Relaxed structures from a DFT study of Ta(CH3CH(CH2)CH3)I4 adsorbed on Al-terminated Al3Ta(110)

They can include metastable forms and reference structures, such as a clean host or a free molecule. Learned potentials proposed many of the starting structures, and made any amorphous part.

A slab (Al66C4H9I4Ta19, net moment 1 μB), relaxed in rev-vdW-DF2 with the first 48 atoms held:
102
Lattice="10.8783 0 0 -2.7196 12.8247 0 0 0 27.5" pbc="T T F"
Al 1.36 2.138 6
Al 4.079 2.138 6
Al 6.799 2.138 6
Al 9.518 2.138 6
Al -1.36 6.412 6
Al 1.36 6.412 6
Al 4.079 6.412 6
Al 6.799 6.412 6
Al -1.36 10.687 6
Al 1.36 10.687 6
Al 4.079 10.687 6
Al 6.799 10.687 6
Al 0 0 7.36
Ta 2.72 0 7.36
Al 5.439 0 7.36
Ta 8.159 0 7.36
Ta 0 4.275 7.36
Al 2.72 4.275 7.36
Ta 5.439 4.275 7.36
Al 8.159 4.275 7.36
Al 0 8.55 7.36
Ta 2.72 8.55 7.36
Al 5.439 8.55 7.36
Ta 8.159 8.55 7.36
Al 1.36 2.138 8.72
Al 4.079 2.138 8.72
Al 6.799 2.138 8.72
Al 9.518 2.138 8.72
Al -1.36 6.412 8.72
Al 1.36 6.412 8.72
Al 4.079 6.412 8.72
Al 6.799 6.412 8.72
Al -1.36 10.687 8.72
Al 1.36 10.687 8.72
Al 4.079 10.687 8.72
Al 6.799 10.687 8.72
Ta 0 0 10.079
Al 2.72 0 10.079
Ta 5.439 0 10.079
Al 8.159 0 10.079
Al 0 4.275 10.079
Ta 2.72 4.275 10.079
Al 5.439 4.275 10.079
Ta 8.159 4.275 10.079
Ta 0 8.55 10.079
Al 2.72 8.55 10.079
Ta 5.439 8.55 10.079
Al 8.159 8.55 10.079
Al 1.355 2.139 11.415
Al 4.079 2.142 11.418
Al 6.798 2.139 11.42
Al 9.515 2.132 11.418
Al -1.355 6.411 11.404
Al 1.36 6.415 11.409
Al 4.081 6.423 11.409
Al 6.799 6.419 11.431
Al -1.354 10.687 11.403
Al 1.361 10.686 11.405
Al 4.082 10.679 11.412
Al 6.8 10.679 11.437
Ta 8.195 8.548 12.739
Ta 2.709 0.009 12.782
Ta -0.005 4.272 12.782
Ta 5.434 4.287 12.776
Ta 2.737 8.549 12.751
Ta 5.435 12.809 12.777
Al 2.711 4.297 12.982
Al 8.152 4.274 13.015
Al 0.026 8.552 13.032
Al 5.478 8.55 12.984
Al 2.711 12.808 12.983
Al 8.149 12.819 13.017
Al -1.359 6.436 14.023
Al -1.365 10.665 14.02
Al 1.354 2.145 14.053
Al 4.086 2.143 14.058
Al 6.793 2.134 14.062
Al 9.501 2.127 14.057
Al 1.328 6.421 14.1
Al 4.098 6.426 14.077
Al 1.318 10.688 14.086
Al 4.098 10.676 14.075
Al 6.805 6.396 14.165
Al 6.801 10.698 14.19
Ta 4.616 8.565 16.007
I 2.575 6.442 16.605
I 2.428 10.614 16.574
I 6.643 6.622 16.815
I 6.649 10.489 16.868
C 4.254 8.749 18.282
H 4.33 9.84 18.429
H 3.193 8.516 18.489
H 4.649 6.014 18.912
H 6.145 8.075 19.144
C 5.077 8.112 19.426
C 4.613 6.696 19.773
H 3.572 6.719 20.135
H 5.38 10.007 20.479
H 5.237 6.261 20.57
C 4.984 8.999 20.676
H 3.936 9.105 20.999
H 5.555 8.566 21.514

A slab (Al66C4H9I4Ta19), relaxed in rev-vdW-DF2 with the first 48 atoms held:
102
Lattice="10.8783 0 0 -2.7196 12.8247 0 0 0 27.5" pbc="T T F"
Al 1.36 2.138 6
Al 4.079 2.138 6
Al 6.799 2.138 6
Al 9.518 2.138 6
Al -1.36 6.412 6
Al 1.36 6.412 6
Al 4.079 6.412 6
Al 6.799 6.412 6
Al -1.36 10.687 6
Al 1.36 10.687 6
Al 4.079 10.687 6
Al 6.799 10.687 6
Al 0 0 7.36
Ta 2.72 0 7.36
Al 5.439 0 7.36
Ta 8.159 0 7.36
Ta 0 4.275 7.36
Al 2.72 4.275 7.36
Ta 5.439 4.275 7.36
Al 8.159 4.275 7.36
Al 0 8.55 7.36
Ta 2.72 8.55 7.36
Al 5.439 8.55 7.36
Ta 8.159 8.55 7.36
Al 1.36 2.138 8.72
Al 4.079 2.138 8.72
Al 6.799 2.138 8.72
Al 9.518 2.138 8.72
Al -1.36 6.412 8.72
Al 1.36 6.412 8.72
Al 4.079 6.412 8.72
Al 6.799 6.412 8.72
Al -1.36 10.687 8.72
Al 1.36 10.687 8.72
Al 4.079 10.687 8.72
Al 6.799 10.687 8.72
Ta 0 0 10.079
Al 2.72 0 10.079
Ta 5.439 0 10.079
Al 8.159 0 10.079
Al 0 4.275 10.079
Ta 2.72 4.275 10.079
Al 5.439 4.275 10.079
Ta 8.159 4.275 10.079
Ta 0 8.55 10.079
Al 2.72 8.55 10.079
Ta 5.439 8.55 10.079
Al 8.159 8.55 10.079
Al 1.354 2.135 11.392
Al 4.08 2.143 11.423
Al 6.796 2.148 11.422
Al 9.511 2.138 11.397
Al -1.36 6.415 11.393
Al 1.367 6.413 11.416
Al 4.082 6.4 11.423
Al -1.36 10.684 11.414
Al 1.357 10.688 11.414
Al 4.08 10.689 11.416
Al 6.802 10.684 11.411
Al 6.791 6.41 11.46
Ta 2.704 0.012 12.759
Ta 8.157 0.018 12.786
Ta -0.002 4.271 12.757
Ta 2.729 8.532 12.767
Ta 8.171 8.527 12.779
Al 2.696 4.276 12.947
Ta 5.426 4.267 12.881
Al 8.168 4.286 12.932
Al 5.431 0.016 13.023
Al 0.015 8.558 13.014
Al 5.454 8.556 12.981
Al 8.153 12.811 12.996
Al 1.329 2.129 14.023
Al 9.528 2.149 14.047
Al -1.32 6.422 14.012
Al -1.358 10.687 14.047
Al 4.039 2.098 14.126
Al 6.812 2.151 14.127
Al 1.351 6.407 14.119
Al 4.091 6.496 14.123
Al 1.365 10.691 14.056
Al 4.072 10.685 14.061
Al 6.796 10.693 14.056
Al 6.82 6.423 14.253
Ta 5.336 4.532 15.732
H 7.361 8.457 16.003
H 4.862 8.289 16.176
C 6.944 6.34 16.316
H 7.975 5.954 16.433
I 2.685 5.62 16.54
I 7.688 3.004 16.626
I 3.962 2.074 16.75
C 6.914 7.823 16.796
C 5.505 8.344 17.072
H 6.41 5.805 17.154
H 5.545 9.399 17.387
H 8.837 7.646 17.823
H 5.018 7.767 17.872
C 7.804 7.964 18.037
H 7.834 9.012 18.374
I 5.201 4.686 18.939
H 7.422 7.346 18.864

A slab (Al66C4H9I4Ta19), relaxed in rev-vdW-DF2 with the first 48 atoms held:
102
Lattice="10.8783 0 0 -2.7196 12.8247 0 0 0 27.5" pbc="T T F"
Al 1.36 2.138 6
Al 4.079 2.138 6
Al 6.799 2.138 6
Al 9.518 2.138 6
Al -1.36 6.412 6
Al 1.36 6.412 6
Al 4.079 6.412 6
Al 6.799 6.412 6
Al -1.36 10.687 6
Al 1.36 10.687 6
Al 4.079 10.687 6
Al 6.799 10.687 6
Al 0 0 7.36
Ta 2.72 0 7.36
Al 5.439 0 7.36
Ta 8.159 0 7.36
Ta 0 4.275 7.36
Al 2.72 4.275 7.36
Ta 5.439 4.275 7.36
Al 8.159 4.275 7.36
Al 0 8.55 7.36
Ta 2.72 8.55 7.36
Al 5.439 8.55 7.36
Ta 8.159 8.55 7.36
Al 1.36 2.138 8.72
Al 4.079 2.138 8.72
Al 6.799 2.138 8.72
Al 9.518 2.138 8.72
Al -1.36 6.412 8.72
Al 1.36 6.412 8.72
Al 4.079 6.412 8.72
Al 6.799 6.412 8.72
Al -1.36 10.687 8.72
Al 1.36 10.687 8.72
Al 4.079 10.687 8.72
Al 6.799 10.687 8.72
Ta 0 0 10.079
Al 2.72 0 10.079
Ta 5.439 0 10.079
Al 8.159 0 10.079
Al 0 4.275 10.079
Ta 2.72 4.275 10.079
Al 5.439 4.275 10.079
Ta 8.159 4.275 10.079
Ta 0 8.55 10.079
Al 2.72 8.55 10.079
Ta 5.439 8.55 10.079
Al 8.159 8.55 10.079
Al 1.362 2.141 11.378
Al 4.087 2.141 11.402
Al 6.802 2.127 11.416
Al -1.357 6.413 11.418
Al 1.361 6.414 11.413
Al 4.077 6.41 11.415
Al 6.8 6.412 11.424
Al -1.37 10.69 11.424
Al 1.355 10.682 11.407
Al 4.084 10.678 11.425
Al 6.796 10.697 11.416
Al 9.515 2.136 11.453
Ta 2.724 0.009 12.741
Ta 0.016 4.253 12.77
Ta 5.456 4.251 12.791
Ta 2.697 8.554 12.762
Ta 8.143 8.585 12.797
Al 0.039 0.016 12.949
Al 2.705 12.821 12.918
Ta 5.455 12.814 12.89
Al 2.738 4.291 13.003
Al 8.17 4.259 13.004
Al -0.013 8.56 13.023
Al 5.415 8.554 12.973
Al 1.423 2.151 13.994
Al 1.357 6.415 14.042
Al 1.332 10.703 14.04
Al 4.093 2.114 14.058
Al 6.801 2.108 14.108
Al 4.087 6.418 14.064
Al 6.802 6.421 14.075
Al 9.515 6.412 14.063
Al 6.8 10.646 14.116
Al -1.341 10.729 14.143
Al 3.995 10.676 14.12
Al 9.608 2.196 14.262
Ta 8.499 0.113 15.73
H 9.086 3.406 15.932
H 1.069 3.732 16.217
H 1.334 1.939 16.278
C 9.327 2.404 16.369
I -2.463 11.87 16.539
I 5.807 1.029 16.552
I 4.81 10.225 16.608
C 0.994 2.832 16.849
H 8.403 2.253 16.959
C -0.412 2.619 17.397
H 1.717 2.937 17.673
H -0.867 4.732 17.716
H 10.496 1.719 18.029
C -0.799 3.798 18.301
I 8.455 0.072 18.801
H 9.105 3.62 18.779
H -0.053 3.947 19.096

A slab (Al66C4H9I4Ta19), relaxed in rev-vdW-DF2 with the first 48 atoms held:
102
Lattice="10.8783 0 0 -2.7196 12.8247 0 0 0 27.5" pbc="T T F"
Al 1.36 2.138 6
Al 4.079 2.138 6
Al 6.799 2.138 6
Al 9.518 2.138 6
Al -1.36 6.412 6
Al 1.36 6.412 6
Al 4.079 6.412 6
Al 6.799 6.412 6
Al -1.36 10.687 6
Al 1.36 10.687 6
Al 4.079 10.687 6
Al 6.799 10.687 6
Al 0 0 7.36
Ta 2.72 0 7.36
Al 5.439 0 7.36
Ta 8.159 0 7.36
Ta 0 4.275 7.36
Al 2.72 4.275 7.36
Ta 5.439 4.275 7.36
Al 8.159 4.275 7.36
Al 0 8.55 7.36
Ta 2.72 8.55 7.36
Al 5.439 8.55 7.36
Ta 8.159 8.55 7.36
Al 1.36 2.138 8.72
Al 4.079 2.138 8.72
Al 6.799 2.138 8.72
Al 9.518 2.138 8.72
Al -1.36 6.412 8.72
Al 1.36 6.412 8.72
Al 4.079 6.412 8.72
Al 6.799 6.412 8.72
Al -1.36 10.687 8.72
Al 1.36 10.687 8.72
Al 4.079 10.687 8.72
Al 6.799 10.687 8.72
Ta 0 0 10.079
Al 2.72 0 10.079
Ta 5.439 0 10.079
Al 8.159 0 10.079
Al 0 4.275 10.079
Ta 2.72 4.275 10.079
Al 5.439 4.275 10.079
Ta 8.159 4.275 10.079
Ta 0 8.55 10.079
Al 2.72 8.55 10.079
Ta 5.439 8.55 10.079
Al 8.159 8.55 10.079
Al 1.358 2.143 11.42
Al 4.081 2.132 11.41
Al 6.8 2.133 11.415
Al 9.516 2.142 11.419
Al -1.351 6.416 11.421
Al 1.362 6.423 11.417
Al 4.075 6.404 11.426
Al 6.802 6.409 11.408
Al -1.363 10.692 11.383
Al 1.363 10.681 11.445
Al 4.078 10.675 11.429
Al 6.793 10.693 11.401
Ta 8.156 8.559 12.747
Ta 0.014 4.315 12.782
Ta 5.458 4.269 12.767
Ta -0.015 12.806 12.781
Ta 5.428 12.799 12.785
Ta 2.709 8.526 12.875
Al 5.453 8.545 12.932
Al -0.031 8.575 12.939
Al 10.859 0.032 12.998
Al 2.742 4.284 12.972
Al 8.173 4.281 13.024
Al 2.715 12.798 13.016
Al 4.073 2.141 14.05
Al 6.825 6.423 14.04
Al -1.431 10.71 13.997
Al 6.806 2.134 14.052
Al 9.523 2.146 14.066
Al 1.352 2.151 14.066
Al 1.356 6.359 14.12
Al 4.16 6.397 14.134
Al 9.495 6.441 14.138
Al 4.075 10.648 14.144
Al 6.782 10.674 14.055
Al 1.314 10.737 14.227
Ta 2.355 8.591 15.703
H 0.797 12.758 16.012
H 3.27 12.422 16.233
C 1.041 10.613 16.279
H -0.029 10.338 16.35
I -0.246 7.419 16.551
I 4.969 9.541 16.582
I 3.467 5.979 16.657
C 1.179 12.077 16.799
H 1.495 10.011 17.119
C 2.614 12.486 17.117
H 5.359 0.705 17.471
H -0.774 12.014 17.782
H 3.045 11.849 17.905
C 0.273 12.254 18.024
H 3.027 0.47 18.383
H 0.592 11.594 18.846
I 2.311 8.574 18.915

A slab (Al66C4H9I4Ta19), relaxed in rev-vdW-DF2 with the first 48 atoms held:
102
Lattice="10.8783 0 0 -2.7196 12.8247 0 0 0 27.5" pbc="T T F"
Al 1.36 2.138 6
Al 4.079 2.138 6
Al 6.799 2.138 6
Al 9.518 2.138 6
Al -1.36 6.412 6
Al 1.36 6.412 6
Al 4.079 6.412 6
Al 6.799 6.412 6
Al -1.36 10.687 6
Al 1.36 10.687 6
Al 4.079 10.687 6
Al 6.799 10.687 6
Al 0 0 7.36
Ta 2.72 0 7.36
Al 5.439 0 7.36
Ta 8.159 0 7.36
Ta 0 4.275 7.36
Al 2.72 4.275 7.36
Ta 5.439 4.275 7.36
Al 8.159 4.275 7.36
Al 0 8.55 7.36
Ta 2.72 8.55 7.36
Al 5.439 8.55 7.36
Ta 8.159 8.55 7.36
Al 1.36 2.138 8.72
Al 4.079 2.138 8.72
Al 6.799 2.138 8.72
Al 9.518 2.138 8.72
Al -1.36 6.412 8.72
Al 1.36 6.412 8.72
Al 4.079 6.412 8.72
Al 6.799 6.412 8.72
Al -1.36 10.687 8.72
Al 1.36 10.687 8.72
Al 4.079 10.687 8.72
Al 6.799 10.687 8.72
Ta 0 0 10.079
Al 2.72 0 10.079
Ta 5.439 0 10.079
Al 8.159 0 10.079
Al 0 4.275 10.079
Ta 2.72 4.275 10.079
Al 5.439 4.275 10.079
Ta 8.159 4.275 10.079
Ta 0 8.55 10.079
Al 2.72 8.55 10.079
Ta 5.439 8.55 10.079
Al 8.159 8.55 10.079
Al 1.351 2.139 11.416
Al 4.072 2.132 11.415
Al 6.791 2.137 11.414
Al 9.509 2.139 11.419
Al -1.358 6.412 11.424
Al 4.079 6.414 11.408
Al -1.35 10.68 11.397
Al 1.364 10.679 11.447
Al 6.804 10.706 11.417
Al 1.361 6.415 11.464
Al 6.804 6.399 11.463
Al 4.075 10.702 11.46
Al 5.47 8.578 12.745
Ta 8.146 0.019 12.772
Ta -0.016 4.282 12.753
Ta 5.416 4.254 12.77
Ta 8.167 8.546 12.753
Ta 2.767 8.551 12.811
Ta -0.023 12.818 12.767
Al 10.858 0 13.022
Al 2.698 4.283 12.994
Al 8.138 4.304 12.973
Al 2.704 12.793 12.979
Al 0.023 8.503 13.111
Al 4.104 6.39 14.041
Al -1.38 10.674 14.011
Al 4.054 2.125 14.053
Al 6.788 2.137 14.059
Al 1.339 2.151 14.056
Al 9.515 2.158 14.055
Al 9.514 6.385 14.141
Al 6.766 10.694 14.137
Al 1.309 10.709 14.186
Al 4.094 10.69 14.241
Al 1.361 6.359 14.255
Al 6.744 6.474 14.264
Ta 5.325 8.561 15.419
I 8.282 5.854 16.573
I 2.305 11.331 16.607
I 1.56 5.851 16.808
H 4.876 6.923 16.94
I 7.22 10.163 16.852
H 3.634 8.229 16.983
C 4.688 7.976 17.311
C 4.905 8.076 18.809
H 4.635 10.247 18.864
H 6.002 8.136 18.954
H 4.874 5.915 19.161
H 3.177 9.311 19.272
C 4.272 9.346 19.379
H 3.319 6.727 19.462
C 4.41 6.831 19.557
H 4.507 9.444 20.449
H 4.657 6.904 20.628
